Relaxed structures from a DFT study of Ti on W's site beside a vacancy of S in free-standing monolayer 2H-WS2

They can include metastable forms and reference structures, such as a clean host or a free molecule. Learned potentials proposed many of the starting structures, and made any amorphous part.

A slab (S71TiW35), relaxed in rev-vdW-DF2:
107
Lattice="19.0394 0 0 -9.5197 16.4886 0 0 0 19" pbc="T T F"
S 3.205 1.854 7.894
S 15.835 1.853 7.894
S -1.627 4.63 7.905
S 1.627 4.63 7.905
S -6.32 12.78 7.945
S 6.32 12.78 7.946
S -7.875 15.483 7.857
S 7.875 15.484 7.857
S -4.728 15.559 7.931
S 4.728 15.559 7.931
S 6.36 1.844 7.955
S 9.52 1.84 7.974
S 12.68 1.844 7.956
S 4.775 4.597 7.971
S 7.937 4.588 7.985
S 11.102 4.588 7.985
S 14.264 4.597 7.971
S -3.185 7.342 7.97
S 0 7.345 7.957
S 3.185 7.342 7.97
S 6.351 7.33 7.987
S 9.52 7.326 7.993
S 12.688 7.33 7.987
S -4.755 10.064 7.976
S -1.586 10.077 7.968
S 1.586 10.077 7.968
S 4.755 10.064 7.976
S 7.931 10.06 7.98
S 11.108 10.06 7.98
S -3.161 12.813 7.959
S 0 12.821 7.965
S 3.162 12.813 7.959
S 9.52 12.791 7.951
S -1.577 15.572 7.958
S 1.577 15.572 7.958
S 0 1.803 8.167
Ti 9.52 16.313 9.337
W -1.625 2.824 9.436
W 1.625 2.823 9.437
W 3.174 0.015 9.455
W 6.351 0.004 9.522
W 9.52 0 9.541
W 12.688 0.004 9.523
W 15.865 0.014 9.455
W 4.757 2.748 9.521
W 14.283 2.748 9.521
W -3.174 5.511 9.542
W 0 5.483 9.501
W 3.173 5.511 9.542
W -1.59 8.245 9.541
W 1.59 8.245 9.541
W -6.338 10.98 9.549
W -3.169 10.99 9.546
W 0 10.991 9.543
W 3.169 10.99 9.546
W 6.339 10.98 9.549
W 9.52 10.986 9.546
W -7.906 13.716 9.499
W -4.756 13.731 9.52
W -1.585 13.741 9.537
W 1.585 13.741 9.537
W 4.756 13.731 9.521
W 7.906 13.717 9.499
W 7.931 2.75 9.55
W 11.108 2.75 9.55
W 6.349 5.499 9.56
W 9.52 5.495 9.566
W 12.691 5.499 9.56
W -4.759 8.243 9.559
W 4.759 8.243 9.559
W 7.932 8.242 9.566
W 11.107 8.242 9.566
S -7.95 15.604 11.007
S 7.95 15.604 11.008
S 3.1 1.832 11.051
S 6.329 1.827 11.109
S 9.52 1.828 11.123
S 12.71 1.827 11.109
S 15.94 1.832 11.051
S -1.56 4.556 11.087
S 1.56 4.556 11.087
S 4.751 4.569 11.115
S 7.929 4.574 11.136
S 11.11 4.574 11.136
S 14.289 4.569 11.115
S -3.165 7.327 11.128
S 0 7.305 11.098
S 3.165 7.327 11.128
S 6.343 7.327 11.14
S 9.52 7.327 11.143
S 12.697 7.327 11.14
S -4.752 10.078 11.13
S -1.583 10.074 11.121
S 1.583 10.074 11.121
S 4.752 10.078 11.13
S 7.933 10.083 11.131
S 11.107 10.083 11.131
S -6.341 12.828 11.104
S -3.175 12.832 11.111
S 0 12.828 11.115
S 3.175 12.832 11.111
S 6.341 12.828 11.104
S 9.52 12.848 11.086
S -4.786 15.59 11.065
S -1.594 15.575 11.11
S 1.594 15.575 11.11
S 4.786 15.589 11.066

A slab (S71TiW35, charge -1, net moment 1 μB), relaxed in rev-vdW-DF2:
107
Lattice="19.0394 0 0 -9.5197 16.4886 0 0 0 19" pbc="T T F"
S 0 1.833 7.885
S 3.176 1.849 7.885
S 6.349 1.84 7.945
S 12.69 1.84 7.945
S 15.863 1.849 7.885
S -1.609 4.602 7.88
S 1.609 4.602 7.88
S 4.767 4.588 7.949
S 14.273 4.588 7.949
S -3.18 7.333 7.948
S 0 7.348 7.927
S 3.18 7.333 7.948
S -1.587 10.08 7.949
S 1.587 10.08 7.949
S -6.332 12.801 7.939
S -3.166 12.819 7.948
S 3.166 12.819 7.948
S 6.332 12.802 7.939
S 9.52 12.811 7.943
S -7.911 15.528 7.877
S 7.911 15.529 7.878
S -4.739 15.565 7.923
S -1.58 15.574 7.948
S 1.58 15.574 7.948
S 4.739 15.565 7.923
S 9.52 1.839 7.963
S 7.935 4.584 7.969
S 11.105 4.584 7.969
S 6.349 7.329 7.969
S 9.52 7.327 7.976
S 12.691 7.329 7.969
S -4.757 10.07 7.96
S 4.757 10.07 7.96
S 7.932 10.069 7.966
S 11.107 10.069 7.966
S 0 12.825 7.951
W -1.542 2.773 9.403
W 1.543 2.773 9.403
Ti 9.52 16.475 9.366
W 3.166 0.015 9.455
W 6.345 0.003 9.513
W 9.52 0 9.529
W 12.694 0.003 9.513
W 15.874 0.015 9.455
W 4.739 2.747 9.503
W 7.926 2.748 9.536
W 11.114 2.748 9.536
W 14.3 2.747 9.504
W -3.162 5.493 9.512
W 0 5.485 9.467
W 3.162 5.493 9.512
W 6.341 5.496 9.539
W 9.52 5.495 9.548
W 12.698 5.495 9.539
W -4.754 8.241 9.537
W -1.586 8.243 9.517
W 1.586 8.243 9.517
W 4.754 8.241 9.537
W 7.931 8.244 9.547
W 11.109 8.244 9.547
W -6.34 10.99 9.533
W -3.17 10.992 9.529
W 0 10.992 9.526
W 3.17 10.992 9.529
W 6.34 10.99 9.534
W 9.52 10.997 9.533
W -7.92 13.737 9.496
W -4.758 13.739 9.512
W -1.586 13.742 9.525
W 1.586 13.742 9.525
W 4.758 13.739 9.512
W 7.92 13.737 9.496
S 3.064 1.839 11.025
S 15.976 1.839 11.025
S -1.536 4.526 11.047
S 1.536 4.527 11.047
S -7.961 15.627 11.006
S 7.961 15.627 11.006
S 6.316 1.83 11.093
S 9.52 1.83 11.108
S 12.723 1.83 11.093
S 4.737 4.566 11.094
S 7.925 4.575 11.116
S 11.115 4.575 11.116
S 14.303 4.566 11.094
S -3.157 7.313 11.1
S 0 7.3 11.072
S 3.157 7.313 11.1
S 6.338 7.325 11.117
S 9.52 7.329 11.123
S 12.702 7.326 11.117
S -4.752 10.077 11.11
S -1.583 10.07 11.1
S 1.583 10.07 11.1
S 4.752 10.077 11.11
S 7.932 10.086 11.113
S 11.108 10.086 11.113
S -6.347 12.838 11.092
S -3.176 12.831 11.098
S 0 12.826 11.1
S 3.176 12.831 11.098
S 6.347 12.838 11.092
S 9.52 12.854 11.081
S -4.788 15.592 11.063
S -1.595 15.576 11.098
S 1.595 15.576 11.098
S 4.788 15.592 11.063

A slab (S71TiW35, charge -2), relaxed in rev-vdW-DF2:
107
Lattice="19.0394 0 0 -9.5197 16.4886 0 0 0 19" pbc="T T F"
S 0 1.82 7.839
S 3.16 1.847 7.939
S 15.879 1.846 7.939
S -1.598 4.579 7.921
S 1.598 4.579 7.921
S -7.935 15.556 7.931
S 7.936 15.556 7.931
S 6.342 1.836 7.997
S 9.52 1.836 8.012
S 12.698 1.836 7.997
S 4.762 4.582 7.991
S 7.933 4.579 8.014
S 11.107 4.579 8.014
S 14.278 4.582 7.991
S -3.176 7.329 7.985
S 0 7.348 7.961
S 3.176 7.329 7.985
S 6.346 7.327 8.009
S 9.52 7.326 8.016
S 12.693 7.327 8.009
S -4.758 10.074 8.001
S -1.588 10.084 7.989
S 1.588 10.084 7.989
S 4.758 10.074 8.001
S 7.932 10.073 8.007
S 11.108 10.073 8.007
S -6.342 12.817 7.985
S -3.171 12.825 7.995
S 0 12.829 7.996
S 3.171 12.825 7.995
S 6.342 12.817 7.985
S 9.52 12.819 7.987
S -4.755 15.571 7.976
S -1.585 15.576 7.999
S 1.585 15.576 7.999
S 4.755 15.571 7.977
Ti 0 0.042 9.449
W -1.503 2.744 9.448
W 1.503 2.744 9.448
W 3.153 0.017 9.516
W 15.887 0.017 9.516
W -3.155 5.486 9.547
W 0 5.485 9.5
W 3.155 5.486 9.547
W -7.931 13.746 9.546
W 7.931 13.746 9.546
W 6.337 0 9.565
W 9.52 -0.001 9.579
W 12.702 0 9.565
W 4.73 2.747 9.551
W 7.923 2.744 9.583
W 11.116 2.744 9.583
W 14.309 2.747 9.551
W 6.337 5.493 9.579
W 9.52 5.493 9.59
W 12.703 5.493 9.579
W -4.75 8.241 9.575
W -1.584 8.242 9.553
W 1.584 8.242 9.553
W 4.75 8.241 9.575
W 7.93 8.245 9.586
W 11.11 8.245 9.586
W -6.341 10.996 9.574
W -3.17 10.994 9.57
W 0 10.993 9.566
W 3.17 10.994 9.571
W 6.341 10.996 9.574
W 9.52 10.998 9.574
W -4.764 13.744 9.561
W -1.587 13.742 9.572
W 1.587 13.742 9.572
W 4.764 13.744 9.561
S 3.05 1.84 11.073
S 6.309 1.83 11.141
S 12.731 1.83 11.141
S 15.99 1.84 11.073
S -1.524 4.514 11.081
S 1.524 4.514 11.082
S 4.728 4.568 11.135
S 14.311 4.569 11.135
S -3.152 7.308 11.134
S 0 7.298 11.108
S 3.152 7.308 11.134
S -4.753 10.077 11.148
S -1.583 10.068 11.138
S 1.583 10.068 11.138
S 4.753 10.077 11.148
S -6.354 12.843 11.138
S -3.179 12.83 11.142
S 0 12.824 11.145
S 3.18 12.83 11.142
S 6.354 12.843 11.138
S 9.52 12.849 11.128
S -7.977 15.632 11.073
S -4.796 15.591 11.12
S -1.598 15.575 11.146
S 1.598 15.575 11.146
S 4.796 15.591 11.12
S 7.978 15.632 11.074
S 9.52 1.83 11.155
S 7.922 4.576 11.158
S 11.117 4.576 11.158
S 6.334 7.326 11.154
S 9.52 7.33 11.161
S 12.705 7.326 11.154
S 7.931 10.086 11.151
S 11.109 10.086 11.151
